Relaxed structures from a DFT study of the reaction B-O + H2O → B-OH + H-O of one molecule with one B-O bond in borosilicate glass with four B to 15 Si (modelled as Si30B8O72)

They can include metastable forms, forms that only their symmetry keeps from distorting, and reference structures, such as a clean host or a free molecule. Many lattices were held, and may come from another functional. Learned potentials proposed many of the starting structures, and made any amorphous part.

A cell of the film with the gas or its products, at a minimum along the reaction's path (8 B, 2 H, 73 O and 30 Si atoms), relaxed in r2SCAN+rVV10:
113
Lattice="11.5515 0.1572 -0.0974 0.1577 11.8172 0.1142 -0.0971 0.1138 11.9483" pbc="T T T"
O 3.501 4.404 0.206
B 3.526 5.768 0.214
Si 1.083 6.848 0.328
Si 0.203 3.917 0.417
O 7.474 10.199 0.407
B 1.655 10.504 0.359
Si 8.803 11.094 0.394
O 0.336 10.78 0.549
O 6.951 4.684 0.679
O 8.304 0.772 0.826
O 2.571 6.491 0.881
O 4.985 9.741 0.991
O 2.351 9.772 1.28
O 9.835 10.411 1.442
O 0.189 7.539 1.494
B 11.157 10.71 1.581
O 0.283 3.923 2.03
Si 3.766 10.103 1.965
Si 7.628 1.214 2.23
Si 6.849 4.215 2.22
O 6.091 0.714 2.275
O 3.774 11.707 2.277
O 7.623 2.805 2.409
O 5.284 4.13 2.622
O 9.884 6.53 2.934
Si 11.336 7.236 2.914
O 0.175 10.68 2.906
Si 4.722 0.595 3.118
O 7.593 5.29 3.136
O 2.667 4.095 3.152
O 8.474 0.484 3.39
Si 1.096 4.414 3.364
O 3.957 9.325 3.378
O 0.906 6.026 3.51
O 4.171 1.997 3.644
Si 4.123 3.612 3.62
Si 8.977 5.594 3.902
O 11.28 8.505 3.908
Si 11.275 10.087 4.175
O 9.736 4.229 4.282
O 5.129 11.415 4.488
B 9.024 11.71 4.648
O 0.548 3.716 4.702
O 9.826 10.606 4.674
Si 4.452 9.964 4.794
O 10.639 2.079 5.131
B 10.78 3.782 5.133
O 4.396 4.144 5.108
O 8.57 6.428 5.229
O 0.804 10.321 5.393
H 11.47 1.7 5.479
O 5.583 9.05 5.481
O 8.477 0.462 5.737
H 9.887 1.741 5.662
O 3.147 10.155 5.738
B 1.979 10.864 5.779
O 1.794 0.344 6.151
O 6.387 5.306 6.306
O 10.613 4.088 6.505
Si 5.217 4.237 6.485
Si 7.696 6.203 6.572
O 5.89 2.81 6.861
Si 6.431 9.015 6.865
O 7.601 10.129 6.895
O 4.287 0.718 7.045
O 7.191 7.632 7.085
Si 2.717 0.988 7.334
Si 8.184 11.576 7.255
O 2.44 2.573 7.418
O 4.15 4.607 7.644
Si 5.536 1.501 7.728
O 1.546 5.008 7.665
Si 10.187 5.008 7.735
O 8.64 5.488 7.666
O 6.851 0.605 7.83
O 11.106 6.363 7.853
B 0.91 6.153 8.044
O 5.332 9.258 8.023
Si 2.72 4.014 8.113
O 9.438 11.605 8.267
O 1.637 7.21 8.504
O 2.306 0.267 8.715
O 10.38 4.185 9.123
O 1.107 9.771 9.088
O 5.07 1.871 9.225
O 5.388 7.023 9.388
Si 4.937 8.588 9.434
Si 9.796 0.376 9.577
O 11.406 0.381 9.56
Si 1.794 8.386 9.583
O 2.698 3.894 9.718
O 3.364 8.718 9.728
Si 1.406 11.249 9.704
O 9.323 1.891 9.817
Si 9.535 3.426 10.267
O 5.632 4.871 10.3
O 8.073 4.074 10.395
B 5.134 6.131 10.378
O 5.792 9.351 10.553
Si 5.064 1.577 10.815
O 9.319 11.279 10.857
O 1.121 7.95 10.999
O 2.131 11.043 11.147
Si 2.747 3.357 11.238
Si 6.694 4.061 11.203
O 5.521 11.864 11.279
O 3.609 2.004 11.375
O 4.356 6.569 11.433
O 6.183 2.546 11.471
O 10.268 3.584 11.708
O 1.257 3.059 11.763
O 0.302 5.557 11.808
Si 5.874 10.367 11.782

A cell of the film with the gas or its products, at a minimum along the reaction's path (8 B, 2 H, 73 O and 30 Si atoms), relaxed in r2SCAN+rVV10:
113
Lattice="11.5515 0.1572 -0.0974 0.1577 11.8172 0.1142 -0.0971 0.1138 11.9483" pbc="T T T"
O 3.465 4.31 0.108
O 7.489 10.227 0.06
B 3.63 5.67 0.188
B 1.743 10.349 0.245
Si 8.794 11.149 0.216
Si 1.098 6.806 0.347
Si 0.219 3.898 0.386
O 0.405 10.573 0.382
O 7.324 4.425 0.684
O 2.647 6.474 0.701
O 8.259 0.747 0.815
O 5.142 9.583 1.075
O 2.469 9.719 1.216
O 9.829 10.363 1.182
B 11.163 10.56 1.385
O 0.346 7.415 1.651
Si 3.869 10.074 1.93
O 0.546 3.837 1.967
O 3.92 11.699 2.081
Si 7.752 1.071 2.324
Si 7.154 4.132 2.26
O 6.26 0.485 2.507
O 7.721 2.655 2.614
O 5.598 4.318 2.621
O 0.152 10.495 2.722
O 3.013 4.432 2.926
Si 4.738 0.642 3.018
O 7.988 5.215 3.07
Si 11.584 7.179 3.111
O 4.27 2.149 3.177
O 8.776 0.314 3.311
Si 1.432 4.304 3.262
O 10.043 6.729 3.303
O 3.981 9.424 3.413
Si 4.355 3.729 3.454
O 0.977 5.808 3.675
Si 9.097 5.704 4.106
Si 11.411 10.033 4.088
O 0.258 8.314 4.151
O 1.36 3.24 4.457
O 9.875 10.256 4.539
B 9.072 11.364 4.541
O 4.759 11.683 4.543
O 9.974 4.435 4.619
H 0.573 2.718 4.703
Si 4.333 10.145 4.831
O 4.597 3.976 5.024
O 0.741 10.695 5.248
O 10.643 2.357 5.41
O 8.345 6.386 5.35
O 5.568 9.435 5.568
B 10.11 3.597 5.687
O 3.001 10.142 5.748
B 1.955 11.029 5.732
O 8.397 11.704 5.662
O 1.943 0.482 6.106
H 10.816 1.821 6.197
O 5.91 5.833 6.343
Si 4.919 4.569 6.48
Si 7.366 6.476 6.633
O 9.766 3.915 6.961
O 7.238 8.028 6.999
Si 6.207 9.253 7.04
O 4.395 1.072 7.107
O 3.524 4.972 7.201
Si 8.025 11.764 7.216
Si 2.795 1.069 7.346
O 7.05 1.316 7.316
O 5.609 3.431 7.39
O 2.308 2.586 7.571
O 7.04 10.533 7.577
O 0.947 4.79 7.704
Si 5.632 1.877 7.794
O 10.641 6.362 7.754
O 8.077 5.71 7.865
Si 2.395 4.135 8.003
Si 9.577 5.149 7.998
B 0.429 6.012 8.045
O 4.969 8.926 8.021
O 9.36 11.841 8.128
O 2.463 0.131 8.621
O 1.235 6.964 8.57
O 1.395 9.551 8.916
Si 9.961 0.437 9.389
O 5.506 1.706 9.386
O 9.845 4.618 9.492
O 5.591 6.855 9.534
Si 4.822 8.293 9.494
Si 1.57 11.037 9.545
O 0.105 11.668 9.493
O 10.053 2.029 9.609
O 2.714 4.193 9.589
Si 1.696 8.114 9.584
O 3.279 8.016 9.835
Si 9.529 3.323 10.399
O 5.884 4.696 10.384
O 7.947 3.119 10.547
B 5.391 5.952 10.534
O 5.531 9.315 10.498
O 9.331 11.559 10.719
Si 4.939 1.479 10.873
O 3.405 1.979 10.946
Si 2.672 3.411 11.008
O 0.956 7.946 11.033
O 2.227 10.854 11.023
Si 6.701 3.706 11.361
O 5.25 11.769 11.409
O 1.161 3.108 11.477
O 4.67 6.361 11.642
Si 5.808 10.288 11.732
O 0.246 5.556 11.839
O 5.794 2.455 11.855
O 10.217 3.57 11.854

A cell of the film after the reaction (8 B, 2 H, 73 O and 30 Si atoms), relaxed in r2SCAN+rVV10:
113
Lattice="11.5515 0.1572 -0.0974 0.1577 11.8172 0.1142 -0.0971 0.1138 11.9483" pbc="T T T"
O 3.468 4.297 0.119
O 7.486 10.231 0.055
B 3.628 5.659 0.19
B 1.742 10.35 0.243
Si 8.795 11.149 0.212
Si 0.21 3.903 0.395
Si 1.1 6.804 0.354
O 0.402 10.564 0.374
O 7.296 4.422 0.678
O 2.648 6.463 0.705
O 8.266 0.747 0.814
O 5.138 9.582 1.067
O 2.469 9.728 1.219
O 9.826 10.357 1.178
B 11.161 10.554 1.378
O 0.357 7.416 1.661
Si 3.872 10.082 1.926
O 0.539 3.851 1.976
O 3.928 11.708 2.074
Si 7.757 1.07 2.323
Si 7.158 4.137 2.257
O 6.271 0.47 2.507
O 7.71 2.654 2.607
O 5.613 4.348 2.657
O 0.151 10.492 2.714
O 3.017 4.43 2.922
Si 4.749 0.647 3.012
O 8.032 5.211 3.034
Si 11.6 7.186 3.124
O 4.297 2.16 3.162
O 8.786 0.322 3.313
Si 1.437 4.308 3.267
O 10.059 6.742 3.324
O 3.987 9.436 3.41
Si 4.361 3.736 3.459
O 0.992 5.813 3.689
Si 9.11 5.703 4.101
Si 11.415 10.04 4.085
O 0.278 8.324 4.16
O 1.366 3.24 4.458
O 9.879 10.257 4.536
B 9.078 11.367 4.541
O 4.756 11.698 4.541
O 9.987 4.439 4.625
H 0.579 2.718 4.702
Si 4.333 10.159 4.828
O 4.573 3.97 5.036
O 0.739 10.719 5.237
O 8.326 6.37 5.333
O 10.647 2.356 5.41
O 5.567 9.451 5.568
B 10.115 3.596 5.69
O 2.997 10.157 5.739
B 1.953 11.046 5.725
O 8.404 11.706 5.663
O 1.942 0.495 6.105
H 10.816 1.816 6.195
O 5.899 5.832 6.34
Si 4.912 4.567 6.486
Si 7.358 6.471 6.621
O 9.766 3.911 6.964
O 7.236 8.025 6.981
Si 6.211 9.254 7.036
O 4.396 1.073 7.102
O 3.525 4.968 7.223
Si 8.031 11.762 7.217
Si 2.797 1.069 7.349
O 7.051 1.309 7.322
O 5.617 3.429 7.384
O 2.31 2.583 7.592
O 7.052 10.525 7.578
O 0.945 4.789 7.709
Si 5.632 1.875 7.792
O 10.637 6.358 7.756
O 8.072 5.707 7.854
Si 2.391 4.134 8.017
Si 9.572 5.146 7.997
B 0.425 6.009 8.05
O 4.975 8.923 8.018
O 9.368 11.845 8.127
O 2.471 0.117 8.615
O 1.229 6.963 8.577
O 1.381 9.549 8.923
Si 9.966 0.442 9.39
O 5.494 1.712 9.383
O 9.83 4.621 9.495
O 5.579 6.84 9.522
Si 4.822 8.285 9.489
Si 1.571 11.037 9.544
O 0.112 11.682 9.492
O 10.05 2.033 9.618
O 2.698 4.196 9.606
Si 1.692 8.114 9.589
O 3.277 8.022 9.83
Si 9.52 3.326 10.405
O 5.867 4.68 10.374
B 5.379 5.937 10.522
O 5.541 9.297 10.497
O 7.939 3.114 10.551
O 9.335 11.558 10.717
Si 4.927 1.471 10.867
O 3.393 1.971 10.944
Si 2.664 3.405 11.02
O 0.961 7.946 11.042
O 2.228 10.855 11.022
Si 6.685 3.695 11.356
O 5.241 11.757 11.389
O 1.153 3.106 11.495
O 4.661 6.35 11.631
Si 5.807 10.282 11.723
O 0.24 5.559 11.843
O 5.783 2.441 11.853
O 10.208 3.578 11.86

A cell of the film with the gas or its products, at a minimum along the reaction's path (8 B, 2 H, 73 O and 30 Si atoms), relaxed in r2SCAN+rVV10:
113
Lattice="11.5515 0.1572 -0.0974 0.1577 11.8172 0.1142 -0.0971 0.1138 11.9483" pbc="T T T"
O 10.249 3.583 -0.015
O 3.435 4.295 0.198
B 3.532 5.662 0.202
Si 1.118 6.89 0.341
O 7.52 10.352 0.275
Si 0.161 4.05 0.41
B 1.754 10.345 0.392
Si 8.809 11.302 0.372
O 0.437 10.651 0.554
O 7.017 4.598 0.657
O 8.26 0.919 0.917
O 2.589 6.418 0.854
O 5.105 9.554 0.971
O 2.454 9.654 1.346
O 9.852 10.57 1.372
O 0.288 7.587 1.551
B 11.191 10.743 1.56
Si 3.908 10.052 1.925
O 0.5 4.087 1.987
O 3.915 11.683 1.978
Si 6.87 4.302 2.234
Si 7.634 1.242 2.381
O 6.204 0.498 2.506
O 7.385 2.813 2.572
O 5.33 4.535 2.657
Si 4.657 0.699 2.919
O 4.171 2.213 2.914
O 0.163 10.738 2.906
O 10.031 6.467 2.959
Si 11.404 7.31 2.969
O 7.758 5.336 3.051
O 2.813 4.387 3.311
Si 1.23 4.57 3.362
O 4.138 9.492 3.432
O 8.653 0.659 3.473
Si 4.239 3.707 3.505
O 0.984 6.149 3.645
Si 9.132 5.472 3.86
O 11.199 8.594 3.911
O 9.812 4.022 4.087
Si 11.274 10.179 4.197
O 0.619 3.648 4.541
O 4.592 11.853 4.491
B 10.886 3.328 4.581
Si 4.441 10.274 4.836
O 9.887 10.741 4.795
B 9.044 11.825 4.755
O 10.708 2.08 5.121
O 4.652 3.656 5.057
O 8.771 6.133 5.28
O 0.862 10.314 5.38
H 0.002 1.538 5.502
O 5.801 9.756 5.504
O 8.217 0.373 5.776
O 3.173 10.1 5.826
B 2.011 10.829 5.851
O 1.843 0.292 6.248
O 6.419 5.218 6.223
Si 7.661 6.223 6.449
Si 5.305 4.094 6.464
O 7.053 7.692 6.452
Si 6.514 9.14 6.815
O 10.218 4.077 6.996
O 4.367 0.771 7.114
O 6.053 2.815 7.111
H 9.932 3.167 7.135
O 7.796 10.015 7.277
Si 2.782 0.948 7.402
O 4.094 4.564 7.442
Si 8.229 11.566 7.377
O 2.404 2.512 7.483
O 1.455 4.936 7.597
O 8.452 5.916 7.825
Si 5.61 1.477 7.887
O 11.07 6.399 7.899
O 6.87 0.509 8.025
Si 2.694 4.004 8.039
O 5.378 9.061 7.958
Si 9.916 5.265 8.059
B 0.873 6.085 8.055
O 9.568 11.81 8.247
O 1.669 7.063 8.573
O 2.469 0.189 8.79
O 1.292 9.681 9.006
O 5.098 1.856 9.363
Si 5.051 8.465 9.414
Si 9.998 0.533 9.543
O 5.553 6.914 9.455
O 9.967 4.731 9.579
Si 1.896 8.29 9.58
O 9.925 2.141 9.659
O 2.749 3.989 9.655
O 3.479 8.527 9.726
Si 1.564 11.119 9.722
O 0.17 11.881 9.81
O 5.696 4.731 10.299
B 5.222 6 10.407
Si 9.492 3.472 10.458
O 5.878 9.336 10.479
O 7.898 3.381 10.553
Si 4.837 1.487 10.911
O 9.333 11.667 10.859
O 1.199 7.996 11.024
Si 2.627 3.354 11.137
O 3.309 1.898 11.245
O 2.25 10.835 11.169
Si 6.564 3.822 11.311
O 5.311 11.772 11.328
O 4.409 6.419 11.444
O 1.084 3.185 11.564
Si 5.897 10.321 11.74
O 5.782 2.481 11.78
O 0.217 5.68 11.788

A cell of the film after the reaction (8 B, 2 H, 73 O and 30 Si atoms), relaxed in r2SCAN+rVV10:
113
Lattice="11.5515 0.1572 -0.0974 0.1577 11.8172 0.1142 -0.0971 0.1138 11.9483" pbc="T T T"
O 10.251 3.586 -0.023
O 3.437 4.298 0.197
B 3.531 5.665 0.203
Si 1.119 6.891 0.341
O 7.517 10.349 0.291
Si 0.163 4.051 0.406
B 1.751 10.348 0.396
Si 8.806 11.301 0.38
O 0.434 10.654 0.558
O 7.013 4.599 0.656
O 8.257 0.919 0.923
O 2.588 6.419 0.858
O 5.098 9.552 0.969
O 2.45 9.657 1.351
O 9.851 10.572 1.38
O 0.286 7.589 1.548
B 11.191 10.746 1.566
Si 3.905 10.053 1.927
O 0.501 4.087 1.984
O 3.916 11.684 1.979
Si 6.863 4.305 2.233
Si 7.63 1.244 2.386
O 6.203 0.494 2.517
O 7.374 2.814 2.573
O 5.324 4.542 2.655
Si 4.654 0.7 2.922
O 4.175 2.216 2.912
O 10.027 6.467 2.949
O 0.165 10.74 2.911
Si 11.4 7.311 2.964
O 7.751 5.338 3.05
O 2.81 4.386 3.318
Si 1.227 4.571 3.361
O 4.138 9.493 3.434
O 8.652 0.667 3.479
Si 4.239 3.71 3.506
O 0.979 6.149 3.642
Si 9.128 5.476 3.853
O 11.191 8.594 3.907
O 9.805 4.024 4.08
Si 11.272 10.178 4.199
O 0.612 3.65 4.538
O 4.58 11.856 4.493
B 10.879 3.332 4.579
Si 4.436 10.276 4.838
O 9.885 10.744 4.795
B 9.043 11.827 4.758
O 10.697 2.086 5.123
O 4.659 3.658 5.056
O 8.775 6.141 5.274
O 0.858 10.304 5.386
H -0.011 1.543 5.508
O 5.799 9.763 5.506
O 8.214 0.369 5.781
O 3.17 10.097 5.829
B 2.006 10.822 5.857
O 6.444 5.194 6.231
O 1.834 0.284 6.257
Si 7.668 6.223 6.448
O 7.037 7.682 6.445
Si 5.317 4.082 6.464
Si 6.512 9.135 6.812
O 10.225 4.089 6.979
O 4.361 0.752 7.118
O 6.054 2.791 7.102
H 9.909 3.185 7.094
O 7.802 10.001 7.271
Si 2.778 0.945 7.404
O 4.112 4.557 7.447
Si 8.227 11.555 7.379
O 2.415 2.512 7.473
O 1.474 4.94 7.593
O 8.47 5.932 7.823
Si 5.607 1.46 7.885
O 11.088 6.401 7.891
O 6.863 0.488 8.03
Si 2.707 4.002 8.036
Si 9.93 5.271 8.05
O 5.382 9.063 7.96
B 0.891 6.088 8.052
O 9.564 11.802 8.252
O 1.684 7.065 8.574
O 2.458 0.202 8.8
O 1.299 9.683 9.006
O 5.094 1.851 9.359
Si 5.056 8.467 9.417
Si 9.99 0.528 9.549
O 5.554 6.915 9.457
O 9.986 4.727 9.566
Si 1.904 8.294 9.582
O 9.914 2.135 9.662
O 2.754 3.983 9.653
O 3.486 8.536 9.733
Si 1.56 11.121 9.727
O 0.16 11.872 9.819
O 5.686 4.731 10.301
Si 9.495 3.477 10.45
B 5.218 6.003 10.408
O 7.901 3.406 10.54
O 5.889 9.334 10.482
Si 4.842 1.485 10.909
O 9.322 11.662 10.864
O 1.203 7.998 11.024
Si 2.631 3.354 11.138
O 2.247 10.837 11.174
O 3.317 1.901 11.253
Si 6.565 3.827 11.306
O 5.315 11.77 11.327
O 4.406 6.425 11.445
O 1.088 3.186 11.562
Si 5.898 10.319 11.744
O 5.797 2.477 11.77
O 0.219 5.681 11.786

A cell of the film with the gas or its products, at a minimum along the reaction's path (8 B, 2 H, 73 O and 30 Si atoms), relaxed in r2SCAN+rVV10:
113
Lattice="11.3768 0.2237 0.1267 0.2234 11.6565 -0.1698 0.1243 -0.1699 11.7415" pbc="T T T"
O 10.654 2.848 0.145
Si 6.484 5.712 0.434
Si 9.285 6.772 0.414
O 10.14 5.408 0.479
O 5.556 2.447 0.619
Si 11.274 4.269 0.628
O 3.454 4.119 0.829
O 10.748 10.92 0.811
O 7.792 6.481 0.963
Si 6.399 1.167 1.175
O 9.944 7.891 1.373
Si 4.813 3.598 1.513
O 7.869 1.644 1.638
O 5.82 4.859 1.642
O 0.411 3.865 2.033
Si 10.944 11.131 2.402
O 5.619 0.56 2.466
O 2.95 0.71 2.577
O 1.063 11.399 2.553
B 2.396 11.306 2.838
O 4.441 2.876 2.91
Si 9.759 8.427 2.886
Si 8.664 1.814 3.039
O 9.547 3.168 3.033
O 10.72 9.693 3.108
O 9.634 0.525 3.178
Si 4.352 1.259 3.174
O 8.224 8.892 3.152
Si 11.026 3.625 3.51
O 2.986 10.266 3.478
H 2.479 7.59 3.842
O 10.152 7.239 3.905
O 0.364 2.184 4.161
O 6.776 6.973 4.219
O 7.609 2.019 4.27
O 6.795 4.299 4.416
O 3.133 8.002 4.426
Si 7.33 8.491 4.436
O 10.968 4.857 4.542
O 6.139 9.546 4.679
B 2.774 9.653 4.735
O 4.403 1.089 4.779
B 7.056 3.065 4.966
Si 10.149 6.139 5.078
Si 7.093 5.707 5.183
O 1.451 9.605 5.193
H 3.151 7.51 5.283
B 3.38 1.647 5.491
O 8.677 5.651 5.523
O 2.191 0.994 5.58
Si 0.642 1.48 5.588
O 8.29 8.43 5.755
O 3.716 9.94 5.75
O 11.159 0.356 5.96
O 3.498 2.921 5.984
Si 5.267 9.788 6.039
Si 0.458 10.312 6.213
O 6.748 2.919 6.293
O 10.917 6.717 6.373
O 10.57 9.555 6.445
O 6.239 5.93 6.548
O 0.374 2.562 6.758
O 5.796 11.102 6.827
O 3.681 6.703 6.861
Si 9.077 9.235 6.91
O 5.564 8.485 6.994
O 8.377 10.663 7.113
B 3.868 3.234 7.25
O 9.151 2.836 7.285
B 2.998 5.591 7.32
Si 5.257 6.941 7.342
O 1.666 5.604 7.466
Si 7.577 2.656 7.643
O 3.744 4.51 7.681
O 1.056 10.489 7.707
Si 11.489 6.179 7.786
Si 7.084 11.321 7.782
Si 10.593 3.229 7.913
O 4.338 2.256 8.082
O 7.212 1.204 8.214
O 10.695 4.822 8.191
O 9.029 8.38 8.289
O 7.173 3.721 8.8
O 2.358 0.722 8.858
O 5.337 6.678 8.932
O 11.312 7.311 8.93
Si 1.947 10.921 8.963
O 3.158 9.887 9.209
O 6.788 10.602 9.197
O 10.792 2.441 9.302
Si 3.623 1.585 9.366
Si 10.028 8.117 9.539
O 4.691 0.661 10.123
B 7.559 3.684 10.111
B 3.867 9.228 10.166
O 10.425 9.518 10.234
O 3.066 2.74 10.323
Si 4.507 6.619 10.33
O 1.052 10.955 10.317
O 3.507 5.353 10.353
O 3.563 7.925 10.415
Si 5.836 11.072 10.405
Si 9.937 2.089 10.631
O 8.482 2.776 10.555
O 9.329 7.162 10.641
O 9.757 0.488 10.725
O 4.901 9.821 10.841
O 6.999 4.567 10.961
Si 10.919 10.88 10.952
Si 2.86 4.101 11.136
O 1.28 4.341 11.346
O 5.524 6.586 11.583
O 6.803 11.523 11.613

A cell of the film with the gas or its products, at a minimum along the reaction's path (8 B, 2 H, 73 O and 30 Si atoms), relaxed in r2SCAN+rVV10:
113
Lattice="11.3768 0.2237 0.1267 0.2234 11.6565 -0.1698 0.1243 -0.1699 11.7415" pbc="T T T"
O 10.675 2.819 0.132
O 10.182 5.378 0.498
Si 6.525 5.733 0.491
Si 9.339 6.749 0.452
O 5.538 2.467 0.625
Si 11.31 4.23 0.635
O 10.553 10.867 0.793
O 3.49 4.168 0.877
O 7.848 6.48 1.014
Si 6.355 1.171 1.181
O 10.022 7.855 1.413
Si 4.847 3.629 1.549
O 7.808 1.65 1.688
O 5.887 4.857 1.694
O 0.421 3.795 2.042
O 0.944 11.565 2.35
O 5.513 0.544 2.424
Si 10.855 11.144 2.355
B 2.302 11.448 2.4
H 2.416 9.466 2.516
O 2.964 10.258 2.474
O 2.84 0.932 2.552
Si 9.834 8.421 2.915
O 4.501 2.918 2.959
Si 8.613 1.795 3.081
O 9.541 3.115 3.053
O 10.805 9.701 3.1
O 9.537 0.468 3.212
Si 4.298 1.306 3.16
O 8.296 8.893 3.169
Si 11.023 3.575 3.518
O 10.226 7.258 3.961
O 0.353 2.137 4.181
O 6.852 6.953 4.233
O 7.578 2.001 4.324
H 2.425 7.476 4.256
Si 7.378 8.478 4.434
O 6.869 4.303 4.487
O 10.957 4.824 4.527
O 3.173 8.043 4.479
O 4.334 1.022 4.745
O 6.157 9.5 4.682
B 7.045 3.056 5.025
Si 10.21 6.127 5.111
Si 7.147 5.719 5.244
B 2.811 9.153 5.191
O 1.502 9.512 5.293
B 3.352 1.597 5.501
Si 0.626 1.426 5.603
O 8.733 5.694 5.6
O 2.17 0.947 5.653
O 8.317 8.454 5.764
O 3.763 9.913 5.8
O 11.169 0.272 5.939
O 3.504 2.875 5.973
Si 5.335 9.732 6.069
O 6.682 2.886 6.338
Si 0.476 10.272 6.276
O 11.05 6.666 6.377
O 10.606 9.498 6.517
O 6.264 5.938 6.589
O 0.309 2.505 6.759
O 5.861 11.071 6.812
Si 9.096 9.203 6.951
O 5.618 8.465 7.055
B 3.876 3.17 7.244
O 3.705 6.707 7.155
O 8.438 10.646 7.193
O 9.093 2.859 7.298
Si 5.306 6.926 7.448
B 3.053 5.548 7.462
O 1.711 5.492 7.604
Si 7.529 2.647 7.683
O 3.815 4.439 7.694
Si 11.545 6.133 7.824
O 1.074 10.499 7.758
Si 7.115 11.298 7.812
Si 10.549 3.218 7.913
O 4.3 2.158 8.066
O 10.682 4.806 8.194
O 7.218 1.183 8.255
O 9.016 8.29 8.29
O 7.118 3.697 8.849
O 11.327 7.285 8.947
O 2.302 0.74 8.99
O 5.5 6.687 9.041
Si 1.915 10.925 9.056
O 6.786 10.571 9.214
O 10.749 2.424 9.296
O 3.128 9.901 9.307
Si 3.622 1.57 9.406
Si 10.026 8.07 9.541
O 4.689 0.628 10.14
B 7.539 3.701 10.15
B 3.877 9.219 10.216
O 10.372 9.511 10.181
O 3.159 2.76 10.364
O 3.574 5.359 10.378
Si 4.583 6.625 10.386
O 3.602 7.907 10.424
O 0.982 10.93 10.385
Si 5.846 11.053 10.425
Si 9.913 2.089 10.637
O 8.474 2.809 10.6
O 9.697 0.49 10.707
O 9.363 7.137 10.68
O 4.923 9.804 10.879
Si 10.822 10.861 10.942
O 7.004 4.613 10.985
Si 2.915 4.118 11.169
O 1.325 4.315 11.368
O 6.817 11.536 11.615
O 5.545 6.61 11.684

A cell of the film after the reaction (8 B, 2 H, 73 O and 30 Si atoms), relaxed in r2SCAN+rVV10:
113
Lattice="11.3768 0.2237 0.1267 0.2234 11.6565 -0.1698 0.1243 -0.1699 11.7415" pbc="T T T"
O 6.696 11.647 -0.078
O 5.402 6.719 -0.007
O 10.664 2.768 0.195
O 10.173 5.331 0.547
Si 6.496 5.657 0.539
Si 9.316 6.695 0.496
O 5.544 2.389 0.683
Si 11.299 4.184 0.686
O 10.62 10.849 0.842
O 3.472 4.067 0.904
O 7.826 6.398 1.048
H 3.536 10.293 0.984
Si 6.387 1.111 1.234
O 2.597 10.337 1.224
O 9.973 7.809 1.461
Si 4.825 3.544 1.595
O 7.841 1.6 1.724
O 5.851 4.784 1.744
B 2.261 11.386 2.032
O 0.425 3.756 2.089
Si 10.882 11.087 2.416
O 5.571 0.466 2.488
O 2.921 0.718 2.542
O 0.985 11.466 2.509
O 4.461 2.811 2.991
Si 9.798 8.371 2.966
Si 8.639 1.753 3.124
O 9.551 3.084 3.113
H 2.572 8.912 3.128
Si 4.314 1.194 3.194
O 8.258 8.843 3.227
O 10.764 9.649 3.151
O 9.572 0.436 3.254
Si 11.035 3.547 3.574
O 3.274 9.11 3.761
O 10.187 7.209 4.01
O 0.377 2.114 4.233
O 6.829 6.898 4.299
O 7.588 1.948 4.356
O 6.85 4.241 4.54
Si 7.357 8.424 4.502
O 10.97 4.793 4.583
O 4.321 0.919 4.779
O 6.135 9.443 4.759
B 2.83 9.506 4.987
B 7.053 2.993 5.069
Si 10.2 6.084 5.162
Si 7.141 5.656 5.296
O 1.502 9.58 5.262
B 3.357 1.527 5.537
O 8.726 5.624 5.639
O 2.169 0.894 5.712
Si 0.63 1.398 5.656
O 8.308 8.401 5.824
O 3.744 9.833 5.948
O 11.142 0.27 6.015
O 3.538 2.807 5.991
Si 5.326 9.679 6.154
Si 0.468 10.251 6.295
O 6.707 2.809 6.384
O 11.007 6.633 6.446
O 10.611 9.458 6.515
O 6.273 5.876 6.65
O 0.332 2.483 6.816
O 5.869 11.022 6.878
Si 9.113 9.154 6.992
O 3.716 6.655 7.132
O 5.633 8.411 7.131
B 3.891 3.124 7.263
O 8.451 10.592 7.257
O 9.112 2.801 7.36
B 3.047 5.508 7.456
Si 5.304 6.867 7.492
O 1.709 5.47 7.617
Si 7.547 2.584 7.734
O 3.799 4.393 7.704
O 1.073 10.436 7.779
Si 11.541 6.094 7.874
Si 7.126 11.24 7.876
Si 10.566 3.173 7.975
O 4.33 2.129 8.099
O 7.232 1.124 8.324
O 10.694 4.76 8.262
O 9.051 8.252 8.338
O 7.122 3.641 8.889
O 2.334 0.681 8.97
O 11.342 7.234 9.013
O 5.469 6.614 9.084
Si 1.917 10.884 9.066
O 3.121 9.853 9.349
O 6.77 10.503 9.271
Si 3.632 1.526 9.421
O 10.761 2.371 9.356
Si 10.042 8.025 9.601
O 4.698 0.597 10.179
B 7.526 3.643 10.194
B 3.855 9.182 10.27
O 10.391 9.462 10.251
O 3.132 2.705 10.375
O 3.55 5.308 10.43
Si 4.565 6.566 10.434
O 0.974 10.939 10.38
O 3.61 7.867 10.476
Si 5.838 11.015 10.474
O 8.477 2.769 10.649
Si 9.91 2.038 10.691
O 9.353 7.091 10.726
O 9.68 0.44 10.767
O 6.952 4.531 11.031
O 4.878 9.797 10.97
Si 10.841 10.826 10.986
Si 2.895 4.053 11.201
O 1.308 4.255 11.405
